Relaxed structures: amorphous SiO2/HfO2 with an oxide layer of 50% Ho and 50% Zr

Each slab has the added oxide between SiO2 below and HfO2 above. Learned potentials melted, quenched and relaxed it. DFT then relaxed only its middle, for up to 12 steps.

A slab (Hf24Ho4O110Si24Zr4), relaxed in r2SCAN:
166
Lattice="10.5 0 0 0 10.5 0 0 0 29" pbc="T T F"
O 4.412 6.795 5.207
O 7.144 5.593 5.309
O 6.762 8.245 5.347
O 9.366 8.758 5.356
O 7.743 0.365 5.541
O 1.712 7.989 5.537
O 1.966 5.513 5.743
Si 6.051 6.814 5.722
O 9.973 4.476 5.79
Si 2.872 6.86 5.928
Si 7.913 9.271 5.936
O 7.751 3.126 6.086
Si 8.308 4.665 6.112
O 5.55 1.588 6.217
Si 0.274 8.526 6.175
Si 7.18 1.645 6.416
Si 0.908 4.649 6.649
O 0.64 10.018 6.666
O 3.124 0.401 6.768
O 1.903 3.441 7.172
Si 4.538 0.977 7.335
O 5.881 6.712 7.334
O 10.245 7.582 7.375
O 8.402 5.485 7.509
O 3.268 7.054 7.506
Si 1.796 0.036 7.638
O 7.734 9.245 7.585
O 4.245 4.676 7.71
O 7.498 1.3 7.994
O 0.429 5.288 8.082
Si 4.544 6.226 8.092
Si 3.195 3.532 8.184
Si 9.655 6.299 8.16
O 5.365 10.351 8.185
O 4.045 2.17 8.293
O 1.057 1.199 8.532
Si 6.973 10.341 8.543
O 2.264 9.379 8.683
O 9.007 6.707 9.548
O 2.937 4.056 9.735
O 4.505 6.282 9.699
O 9.843 9.865 9.664
Si 0.172 0.83 9.833
O 7.313 10.015 10.075
O 9.634 1.975 10.174
Si 2.411 9.644 10.383
Si 3.834 5.093 10.621
O 1.349 0.306 10.833
Si 8.727 9.535 10.772
O 2.065 8.178 11.022
Si 8.57 6.563 11.085
O 3.794 10.167 11.069
Ho 7.743 2.024 11.202
O 5.089 4.381 11.363
O 5.814 1.322 11.461
O 7.091 6.05 11.48
O 8.671 8.127 11.536
O 9.644 5.513 11.678
O 2.934 5.799 11.764
O 8.855 0.164 11.958
Si 4.593 0.594 12.208
Si 6.287 4.902 12.341
Si 2.27 7.186 12.276
O 7.345 3.654 12.571
O 3.639 1.702 12.995
Si 10.328 5.531 13.145
O 0.881 6.774 13.058
O 0.577 9.617 13.139
Si 9.928 0.213 13.246
O 10.489 1.726 13.25
O 5.181 10.14 13.426
O 3.074 7.809 13.543
O 0.609 4.193 13.576
O 5.759 5.259 13.827
O 9.118 5.749 14.19
Si 0.199 2.839 14.427
O 8.881 10.487 14.428
Ho 7.244 3.463 14.806
Zr 1.428 8.812 14.796
Zr 3.659 2.403 14.861
O 5.587 2.045 15.117
Ho 4.089 6.479 15.1
O 9.313 3.022 15.209
O 10.164 8.011 15.321
O 1.501 2.533 15.382
Hf 5.295 10.104 15.386
O 3.369 0.328 15.606
O 3.339 4.411 15.597
O 5.241 8.161 15.738
O 0.69 10.369 15.935
Zr 8.977 6.328 16.085
O 2.263 7.504 16.083
Hf 9.102 9.596 16.156
O 7.436 4.913 16.387
O 7.92 7.924 16.375
O 7.113 10.465 16.375
Hf 2.055 0.778 17.232
O 3.465 2.357 17.227
Zr 2.205 3.979 17.311
O 10.363 6.008 17.559
O 5.158 5.862 17.798
Ho 6.278 7.82 17.836
O 10.218 8.955 17.796
O 0.859 2.418 17.908
O 5.097 9.788 17.85
O 2.434 5.857 17.998
Hf 1.438 7.629 18.021
O 2.364 9.435 17.961
O 6.065 2.51 18.106
Hf 6.764 0.555 18.295
Hf 6.735 4.505 18.29
O 8.745 0.966 18.484
O 7.75 6.285 18.74
O 8.511 3.846 19.018
O 7.576 9.275 19.004
O 3.092 3.957 19.234
O 3.019 0.874 19.274
Hf 4.33 2.4 19.335
Hf 9.97 2.42 19.355
Hf 9.527 5.735 19.445
Hf 3.942 5.944 19.448
Hf 3.864 9.476 19.459
Hf 9.46 9.56 19.484
O 2.764 7.68 19.614
O 0.319 4.225 19.95
O 5.504 4.301 19.949
O 10.489 7.603 19.863
O 5.254 7.704 19.853
O 0.223 0.605 19.984
O 5.525 0.671 19.973
O 4.25 2.424 21.586
O 9.504 2.422 21.562
O 4.25 5.923 21.585
O 9.503 5.921 21.562
O 4.249 9.422 21.586
O 9.503 9.422 21.562
O 1.532 2.416 21.771
O 6.777 2.425 21.769
O 1.531 5.918 21.768
O 6.777 5.922 21.77
O 1.532 9.418 21.771
O 6.775 9.423 21.772
Hf 0.418 0.667 22.05
Hf 0.418 4.167 22.047
Hf 0.417 7.668 22.047
Hf 5.662 0.674 22.067
Hf 5.662 4.173 22.068
Hf 5.662 7.672 22.067
Hf 8.255 2.422 23.149
Hf 8.255 5.921 23.149
Hf 8.254 9.421 23.149
Hf 2.998 2.416 23.169
Hf 2.997 5.917 23.167
Hf 2.998 9.417 23.169
O 4.293 0.671 23.541
O 9.545 0.672 23.517
O 4.293 4.171 23.543
O 9.548 4.169 23.518
O 4.293 7.668 23.542
O 9.547 7.672 23.516
O 1.849 0.667 23.59
O 7.106 0.675 23.584
O 1.85 4.167 23.585
O 7.108 4.174 23.585
O 1.85 7.666 23.585
O 7.108 7.672 23.584

A slab (Hf24Ho4O110Si24Zr4), relaxed in r2SCAN:
166
Lattice="10.5 0 0 0 10.5 0 0 0 29" pbc="T T F"
O 4.008 6.889 5.212
O 1.86 5.415 5.338
O 0.987 2.714 5.35
O 1.375 8.033 5.396
O 0.278 0.039 5.543
O 5.607 4.732 5.582
O 6.736 7.254 5.597
Si 2.464 6.873 5.809
O 9.162 8.438 5.75
O 5.872 1.86 5.933
Si 5.41 6.345 5.906
Si 0.933 4.253 5.971
Si 0.179 8.973 6.049
O 9.908 4.815 6.077
Si 1.073 1.298 6.202
O 6.916 9.828 6.196
O 2.594 0.757 6.423
Si 6.163 3.413 6.399
O 7.766 3.491 6.418
Si 7.649 8.38 6.388
Si 6.219 0.589 6.93
Si 8.824 4.387 7.218
O 2.664 7.051 7.429
O 1.383 4.031 7.501
O 5.21 6.527 7.505
O 4.829 0.07 7.626
O 0.377 8.959 7.647
O 0.527 1.597 7.732
Si 3.307 0.58 7.878
O 5.564 3.476 7.9
O 8.032 5.595 7.898
O 7.292 1.156 8.042
O 7.77 8.082 7.998
Si 3.836 6.4 8.356
O 3.392 2.081 8.5
Si 0.557 3.048 8.48
O 9.531 3.603 8.458
O 3.46 4.846 8.478
Si 4.21 3.451 8.764
O 2.446 10.055 8.84
Si 8.059 6.802 8.914
Si 1.011 9.386 9.08
O 9.607 6.775 9.328
Si 7.064 1.145 9.677
O 4.268 6.977 9.828
O 1.162 3.039 9.976
O 6.932 6.606 10.027
O 0.13 10.441 9.955
O 1.165 8.121 10.064
O 7.438 2.642 10.224
O 8.124 0.113 10.343
O 5.642 0.687 10.333
O 4.635 3.436 10.316
Si 10.44 7.22 10.628
Si 5.607 7.163 10.796
O 5.917 8.748 11.023
Si 9.544 0.259 11.086
O 9.704 1.99 11.29
O 0.637 5.922 11.301
Si 0.837 2.477 11.453
Si 8.284 3.007 11.543
O 8.938 4.476 11.562
O 9.365 7.816 11.623
Si 5.409 10.167 11.633
Si 4.273 3.374 11.84
O 1.73 1.304 11.964
Si 10.28 5.031 12.319
O 5.63 6.539 12.266
O 3.959 10.045 12.319
O 0.726 3.666 12.548
O 3.677 4.619 12.513
O 4.649 2.054 12.58
O 9.548 10.296 12.581
O 7.551 2.633 12.886
O 6.487 10.46 12.857
Ho 8.117 8.777 12.986
Zr 2.866 0.696 13.609
O 10.21 5.484 13.825
Ho 4.91 5.622 14.063
Zr 6.265 1.629 14.152
O 2.283 2.497 14.433
O 5.443 3.585 14.808
O 8.946 8.208 14.774
O 4.396 1.148 14.908
Hf 1.022 4.194 14.879
O 3.075 4.98 15.11
O 4.341 7.382 15.246
O 2.445 10.026 15.258
O 7.908 5.456 15.607
O 7.347 1.968 15.808
Zr 3.809 2.937 15.814
O 10.038 3.345 15.842
O 6.093 10.136 15.867
O 0.827 6.004 15.999
Hf 4.285 9.118 16.039
Zr 9.322 6.911 16.108
Hf 8.175 3.801 16.61
O 2.068 3.47 16.732
Hf 2.658 6.266 16.746
O 2.651 8.248 17.248
Ho 1.089 10.024 17.184
Hf 6.587 0.83 17.406
O 4.715 1.77 17.525
O 7.885 7.484 17.492
O 10.191 8.448 17.534
O 4.425 5.375 17.567
O 9.63 4.831 17.801
O 5.164 8.456 17.762
O 0.105 1.53 17.961
O 7.794 2.314 18.218
Hf 0.711 3.497 18.168
O 7.098 4.842 18.179
Hf 6.141 6.652 18.235
O 1.961 5.528 18.511
O 7.817 10.264 18.633
O 2.533 0.051 18.654
Hf 8.897 8.43 19.154
Hf 9.139 1.315 19.347
Ho 3.632 8.709 19.308
Hf 3.725 1.529 19.386
O 2.313 3.07 19.375
Hf 3.614 4.81 19.424
Hf 8.63 5.252 19.509
O 4.653 6.641 19.821
O 9.948 6.747 19.845
O 7.369 6.902 19.809
O 4.838 3.247 19.894
O 9.882 3.295 19.869
O 10.074 10.076 19.865
O 4.875 10.404 19.874
O 3.602 1.482 21.528
O 8.852 1.485 21.516
O 3.602 4.981 21.528
O 8.856 4.987 21.513
O 3.598 8.489 21.528
O 8.852 8.496 21.514
O 0.884 1.486 21.719
O 6.13 1.483 21.722
O 0.884 4.984 21.715
O 6.13 4.986 21.714
O 0.881 8.488 21.721
O 6.128 8.486 21.715
Hf 5.016 3.234 22.008
Hf 10.269 3.234 21.998
Hf 5.015 6.735 22.008
Hf 10.271 6.735 21.997
Hf 5.013 10.235 22.011
Hf 10.267 10.238 22.001
Hf 2.353 1.483 23.114
Hf 7.607 1.484 23.104
Hf 2.352 4.981 23.112
Hf 7.606 4.986 23.098
Hf 2.351 8.485 23.114
Hf 7.605 8.486 23.1
O 1.205 3.235 23.535
O 3.65 3.231 23.484
O 6.46 3.239 23.529
O 8.9 3.237 23.469
O 1.208 6.732 23.529
O 3.65 6.734 23.484
O 6.462 6.737 23.528
O 8.903 6.738 23.466
O 1.206 10.236 23.535
O 3.649 10.234 23.489
O 6.46 10.233 23.533
O 8.901 10.238 23.477

A slab (Hf24Ho4O110Si24Zr4), relaxed in r2SCAN:
166
Lattice="10.5 0 0 0 10.5 0 0 0 29" pbc="T T F"
O 7.545 0.778 5.108
O 10.329 0.141 5.224
O 1.851 8.677 5.335
O 4.796 1.503 5.452
O 2.276 0.732 5.601
O 6.737 3.185 5.62
O 2.401 5.958 5.553
Si 8.825 0.057 5.836
O 4.416 7.71 5.837
O 8.548 8.969 5.831
Si 6.364 1.635 5.865
Si 1.202 10.078 5.929
O 6.147 5.694 6.031
Si 2.773 7.508 5.989
O 2.776 3.269 6.112
Si 3.366 1.736 6.218
Si 2.027 4.667 6.521
O 0.393 4.509 6.567
Si 6.69 4.343 6.732
O 9.346 6.672 6.772
Si 5.548 6.995 6.793
Si 8.456 7.984 7.097
O 8.212 4.478 7.275
O 6.854 7.806 7.305
O 8.913 0.657 7.368
O 6.475 1.238 7.447
Si 9.656 5.201 7.383
O 0.888 9.844 7.519
O 2.497 7.604 7.588
O 3.584 1.217 7.734
O 5.593 3.934 7.874
O 2.55 5.073 8.009
O 4.798 6.534 8.153
Si 7.773 1.135 8.43
O 9.142 8.653 8.401
Si 3.217 6.475 8.499
Si 0.05 9.358 8.822
O 10.115 5.268 8.931
O 7.685 2.681 9.08
Si 3.922 1.19 9.317
Si 6.157 3.346 9.311
O 7.481 0.187 9.671
O 10.3 0.206 9.674
O 5.069 2.246 9.755
O 0.912 8.389 9.762
O 0.081 2.803 9.867
O 2.888 6.682 10.045
O 4.345 10.248 10.006
O 2.586 1.688 10.091
Si 9.878 4.199 10.102
O 6.258 4.48 10.413
Si 10.3 1.395 10.73
Si 1.907 7.708 10.829
Si 7.668 0.491 11.301
O 8.881 1.607 11.406
O 9.248 4.591 11.432
O 2.865 8.755 11.582
Si 4.069 9.823 11.581
Si 2.378 1.716 11.715
O 6.388 6.708 11.805
O 0.867 1.206 11.915
Si 5.988 5.189 11.898
O 1.022 6.888 11.875
O 8.256 9.632 11.897
O 6.444 1.216 11.989
O 3.497 0.676 12.298
O 4.518 4.847 12.423
O 2.758 3.03 12.473
O 5.246 9.389 12.616
Ho 5.046 2.59 12.917
O 6.92 4.242 12.928
Ho 7.463 8.053 12.963
O 9.125 6.671 13.222
Si 0.25 6.565 13.27
Hf 8.837 4.415 13.539
O 0.483 4.975 13.566
Ho 2.822 4.651 13.999
Si 5.448 9.953 14.236
O 9.328 2.695 14.394
O 0.822 7.486 14.444
O 5.204 1.02 14.539
O 7.008 9.579 14.492
O 4.443 3.421 14.809
O 4.427 9.007 15.037
Ho 8.571 0.674 15.234
O 8.799 5.053 15.457
O 1.837 3.621 15.652
O 3.266 6.062 15.693
O 6.364 6.684 15.807
O 9.734 9.498 15.982
Zr 10.444 3.492 16.117
Hf 5.226 2.377 16.317
Zr 4.646 7.453 16.277
Zr 10.437 7.64 16.25
O 6.949 0.997 16.603
O 10.016 1.548 16.696
O 6.552 3.73 16.737
O 0.612 5.626 16.749
Zr 7.434 5.458 17.011
Hf 2.696 4.99 17.364
O 9.043 6.858 17.638
O 4.146 3.62 17.71
O 0.976 8.531 17.694
O 5.205 8.828 17.819
O 8.849 4.047 17.969
Hf 10.329 10.441 18.012
O 4.793 1.236 18.062
O 1.115 3.602 18.073
O 4.169 6.442 18.084
O 8.337 9.584 18.233
Hf 6.452 10.441 18.251
O 1.589 0.666 18.672
Hf 10.355 5.301 18.687
O 6.831 6.639 18.918
O 1.797 6.02 18.988
O 9.745 1.41 19.352
Hf 4.91 2.728 19.464
Hf 5.017 7.665 19.471
Hf 8.382 7.924 19.454
O 6.796 1.405 19.575
Hf 1.217 2.322 19.597
Hf 8.297 2.766 19.581
Hf 1.349 7.888 19.621
O 6.52 3.874 20.002
O 10.004 6.715 19.996
O 3.184 8.613 20.005
O 6.557 9.01 20.043
O 10.225 9.191 19.964
O 3.059 3.291 20.079
O 10.114 3.82 20.147
O 1.346 2.559 21.703
O 4.848 2.559 21.701
O 8.35 2.561 21.699
O 1.339 7.81 21.696
O 4.848 7.809 21.696
O 8.359 7.811 21.696
O 1.345 5.085 21.892
O 4.846 5.084 21.893
O 8.347 5.087 21.888
O 1.347 10.338 21.89
O 4.848 10.334 21.892
O 8.35 10.337 21.887
Hf 3.094 3.97 22.186
Hf 6.597 3.97 22.183
Hf 10.095 3.968 22.183
Hf 3.095 9.223 22.179
Hf 6.6 9.222 22.177
Hf 10.098 9.218 22.181
Hf 1.347 1.303 23.285
Hf 4.848 1.306 23.282
Hf 8.35 1.304 23.281
Hf 1.344 6.557 23.28
Hf 4.847 6.556 23.279
Hf 8.349 6.556 23.279
O 3.093 7.849 23.647
O 6.6 7.849 23.647
O 3.097 0.157 23.706
O 6.599 0.157 23.705
O 10.097 0.153 23.708
O 3.097 2.599 23.658
O 6.599 2.598 23.654
O 10.093 2.596 23.657
O 3.095 5.41 23.708
O 6.597 5.409 23.706
O 10.094 5.405 23.708
O 10.098 7.848 23.659

A slab (Hf24Ho4O110Si24Zr4), relaxed in r2SCAN:
166
Lattice="10.5 0 0 0 10.5 0 0 0 29" pbc="T T F"
O 6.318 6.711 5.136
O 3.939 5.173 5.159
O 8.316 8.392 5.315
O 1.421 1.264 5.39
O 9.181 1.003 5.456
O 1.202 4.577 5.455
O 3.978 0.631 5.591
O 5.67 9.144 5.623
O 0.269 9.429 5.591
O 8.992 4.563 5.653
O 10.44 6.802 5.662
O 6.534 1.057 5.815
Si 5.37 5.598 5.828
Si 6.825 8.054 5.897
Si 0.126 0.5 5.974
O 6.305 4.277 5.984
Si 2.709 4.539 6.047
Si 9.786 8.22 6.021
Si 10.389 5.257 6.135
Si 5.329 0.082 6.265
Si 2.78 1.459 6.259
O 3.137 3.019 6.344
Si 7.97 1.132 6.538
Si 7.769 4.099 6.643
O 8.038 2.604 7.173
O 4.993 6.322 7.228
O 2.613 5.385 7.431
O 7.034 8.044 7.526
O 0.086 0.824 7.586
O 9.595 8.329 7.636
O 8.042 10.459 7.65
O 2.591 0.856 7.76
O 10.423 5.112 7.77
O 5.168 0.045 7.888
O 7.86 4.992 7.992
Si 8.206 8.943 8.215
Si 3.793 6.082 8.272
Si 1.27 0.757 8.687
Si 9.235 4.966 8.862
O 3.175 7.392 8.987
Si 4.912 0.245 9.511
O 4.462 5.182 9.473
O 1.174 9.875 9.492
O 1.309 1.987 9.722
O 9.297 3.553 9.665
O 8.272 8.902 9.828
O 9.236 6.173 9.935
O 3.817 1.35 9.951
O 4.412 9.339 10.128
O 6.21 0.68 10.364
Si 3.515 8.052 10.437
O 6.685 6.255 10.55
Si 2.533 1.809 10.813
Si 5.177 5.691 10.845
Si 1.246 9.698 11.103
Si 8.986 3.251 11.21
Si 8.16 6.16 11.153
O 4.325 6.992 11.345
O 2.199 8.413 11.323
Si 8.691 9.043 11.391
O 7.801 2.23 11.581
O 10.25 9.41 11.634
O 1.949 0.529 11.74
O 2.775 3.086 11.689
Si 6.809 0.94 11.879
O 8.397 4.703 11.866
O 5.266 4.672 12.058
O 8.521 7.494 12.084
O 7.738 10.098 12.1
O 10.213 3.012 12.186
O 5.874 1.16 13.17
Ho 1.586 3.334 13.373
Zr 8.898 3.739 14.013
Zr 4.682 4.897 13.968
O 9.136 1.659 14.195
O 0.011 4.73 14.207
O 2.732 4.996 14.158
O 7.876 5.547 14.22
O 9.047 9.298 14.411
Zr 9.035 7.287 14.546
O 2.942 2.335 14.836
Si 9.375 0.295 15.025
O 5.513 6.278 14.985
Ho 4.976 1.514 15.21
O 5.668 3.618 15.19
O 0.359 7.262 15.191
O 0.53 0.263 15.387
Ho 1.484 5.47 15.929
O 8.399 3.738 16.022
Zr 6.863 5.28 16.13
Ho 1.618 8.843 16.07
O 3.256 0.115 16.188
O 2.914 7.102 16.242
Hf 1.745 1.671 16.325
O 0.699 3.381 16.342
O 8.255 6.879 16.341
O 8.525 0.404 16.386
O 5.434 1.289 17.569
Hf 9.513 3.505 17.669
O 5.479 5.768 17.678
O 10.452 5.522 17.785
O 10.491 8.76 17.844
O 0.098 1.472 17.855
O 5.075 8.762 18.023
O 2.586 8.87 17.982
O 2.675 1.86 18.127
O 2.62 5.173 18.054
Hf 3.769 6.998 18.052
O 7.959 8.809 18.088
Hf 3.88 10.488 18.226
Hf 8.982 0.083 18.279
O 7.976 4.975 18.258
Hf 9.006 7.082 18.276
O 8.192 2.191 18.561
Hf 6.368 1.727 19.337
Hf 1.222 5.441 19.41
Hf 1.231 1.596 19.525
Hf 6.36 5.394 19.473
Hf 1.253 8.785 19.51
Hf 6.473 8.779 19.47
O 7.546 0.062 19.715
O 0.289 3.535 19.708
O 7.622 7.026 19.745
O 2.411 7.094 19.679
O 2.428 10.482 19.803
O 5.089 0.104 19.942
O 5.548 3.538 19.889
O 10.371 7.057 19.923
O 10.37 0.012 19.95
O 5.093 6.982 19.957
O 1.085 1.78 21.607
O 6.336 1.781 21.609
O 1.086 5.289 21.605
O 6.336 5.286 21.608
O 1.087 8.787 21.606
O 6.336 8.787 21.608
O 3.808 1.79 21.802
O 9.058 1.791 21.802
O 3.809 5.289 21.803
O 9.057 5.29 21.801
O 3.808 8.789 21.801
O 9.06 8.788 21.802
Hf 4.924 0.039 22.091
Hf 10.174 0.04 22.09
Hf 4.923 3.54 22.095
Hf 10.171 3.541 22.091
Hf 4.923 7.041 22.092
Hf 10.174 7.04 22.089
Hf 2.338 1.787 23.191
Hf 7.588 1.787 23.193
Hf 2.337 5.289 23.191
Hf 7.588 5.289 23.193
Hf 2.338 8.788 23.191
Hf 7.59 8.788 23.192
O 1.044 0.039 23.563
O 3.485 0.039 23.615
O 6.295 0.04 23.564
O 8.736 0.038 23.615
O 1.045 3.541 23.561
O 3.485 3.539 23.619
O 6.295 3.539 23.566
O 8.736 3.54 23.618
O 1.044 7.041 23.563
O 3.485 7.038 23.616
O 6.295 7.043 23.564
O 8.737 7.037 23.617

A slab (Hf24Ho4O110Si24Zr4), relaxed in r2SCAN:
166
Lattice="10.5 0 0 0 10.5 0 0 0 29" pbc="T T F"
O 1.486 5.811 5.105
O 1.448 0.438 5.399
O 2.027 2.975 5.361
O 0.643 8.482 5.462
O 9.312 0.175 5.78
O 3.98 1.221 5.777
Si 1.259 4.335 5.819
O 6.756 0.891 5.942
O 10.128 4.132 5.858
Si 1.515 7.2 6.014
O 5.111 9.277 6.023
Si 0.287 9.986 6.021
Si 2.407 1.551 6.095
O 3.102 7.544 6.228
Si 5.26 0.381 6.347
Si 8.188 0.898 6.754
Si 4.492 8.036 6.906
O 7.865 5.227 7.035
O 8.543 2.497 7.081
Si 9.067 4.085 7.114
O 5.612 6.841 7.102
O 1.867 4.511 7.322
O 0.76 6.857 7.42
O 0.387 9.993 7.644
O 2.063 1.444 7.725
O 5.217 0.581 7.948
Si 6.961 6.324 7.9
O 8.077 10.421 8.099
Si 0.943 5.465 8.242
O 7.754 7.709 8.333
O 10.018 4.666 8.364
O 4.125 8.691 8.363
Si 0.948 0.635 8.646
Si 7.714 9.164 9.028
Si 4.861 9.972 9.056
O 10.341 1.622 9.238
O 6.51 5.686 9.3
O 1.63 5.553 9.681
O 6.255 9.434 9.689
O 1.679 10.296 9.846
O 8.787 9.153 10.209
O 4.177 0.235 10.324
O 7.965 1.87 10.454
Si 9.53 1.845 10.641
Si 6.631 5.274 10.86
Si 2.663 0.357 11.01
O 5.794 3.963 11.096
O 2.193 1.9 11.163
O 8.22 5.045 11.192
O 10.118 3.21 11.325
Si 1.855 5.619 11.259
O 9.946 0.602 11.643
Ho 6.138 1.991 11.574
Si 9.328 9.625 11.628
O 2.448 6.988 11.722
O 0.169 5.723 11.846
O 6.152 6.523 11.838
O 0.039 8.556 11.907
O 2.485 4.336 11.97
Si 9.43 4.459 12.044
Si 2.691 2.793 12.445
O 2.779 10.155 12.469
O 4.213 2.202 12.653
Si 10.348 7.154 12.674
O 8.175 9.471 12.782
O 8.823 7.013 13.15
Si 5.86 6.439 13.429
O 7.094 1.82 13.453
Ho 2.71 8.184 13.464
O 9.262 4.336 13.612
O 2.064 2.41 13.877
O 4.417 6.991 13.928
O 0.802 7.248 13.939
Si 8.168 8.308 13.928
O 6.025 4.99 14.026
O 6.681 7.722 14.286
Ho 3.586 0.969 14.383
Si 6.895 1.596 15.017
O 3.891 9.397 15.035
O 9.2 8.716 15.108
O 5.299 1.845 15.365
O 7.744 0.294 15.53
O 10.046 2.3 15.551
Zr 9.164 4.231 15.624
O 2.429 7.071 15.823
Ho 5.576 4.19 15.937
Zr 0.345 7.611 15.942
Zr 4.722 7.814 15.914
Zr 9.837 0.49 15.963
O 7.454 2.834 16.021
O 7.575 5.53 16.124
O 10.34 5.742 16.148
O 1.023 9.677 16.074
O 4.506 5.988 16.772
O 6.355 7.984 17.466
O 0.978 1.035 17.738
O 3.923 3.762 17.679
Hf 2.557 6.042 17.655
O 3.742 8.32 17.705
O 8.927 0.699 17.813
O 3.505 0.818 17.822
O 9.076 3.997 17.823
O 1.413 4.345 17.843
O 8.968 7.903 17.794
O 6.399 0.792 17.937
O 1.217 7.717 17.882
O 6.511 4.301 18.028
Hf 7.552 6.199 17.986
Hf 2.148 9.703 17.952
Hf 7.519 2.533 18.247
Hf 7.508 9.591 18.193
Hf 2.313 2.563 18.253
Hf 4.88 0.787 19.361
Hf 10.206 0.881 19.427
Hf 4.964 4.333 19.35
Hf 10.331 4.396 19.361
O 6.065 6.23 19.449
Hf 10.248 7.741 19.403
Hf 4.857 7.867 19.357
O 3.539 6.07 19.541
O 0.768 9.611 19.453
O 0.839 6.075 19.635
O 6.047 9.496 19.606
O 6.003 2.544 19.662
O 0.827 2.609 19.701
O 8.792 6.038 19.694
O 8.742 2.431 19.846
O 3.464 9.592 19.829
O 8.721 9.589 19.825
O 3.499 2.535 19.873
O 4.627 0.806 21.482
O 9.874 0.815 21.47
O 4.631 4.308 21.479
O 9.876 4.312 21.473
O 4.631 7.8 21.485
O 9.878 7.809 21.474
O 2.1 0.801 21.666
O 7.346 0.816 21.674
O 2.1 4.3 21.668
O 7.349 4.317 21.678
O 2.104 7.799 21.673
O 7.349 7.812 21.677
Hf 3.217 2.552 21.959
Hf 8.462 2.565 21.958
Hf 3.219 6.049 21.963
Hf 8.464 6.064 21.963
Hf 3.217 9.552 21.964
Hf 8.461 9.564 21.957
Hf 0.627 0.803 23.054
Hf 5.878 0.81 23.067
Hf 0.628 4.301 23.057
Hf 5.878 4.311 23.069
Hf 0.629 7.801 23.058
Hf 5.88 7.808 23.072
O 4.584 2.56 23.436
O 9.834 2.56 23.43
O 4.581 6.052 23.445
O 9.832 6.059 23.436
O 4.581 9.558 23.443
O 9.831 9.564 23.428
O 1.776 2.549 23.48
O 7.027 2.562 23.489
O 1.773 6.048 23.482
O 7.026 6.064 23.495
O 1.772 9.551 23.481
O 7.024 9.562 23.486
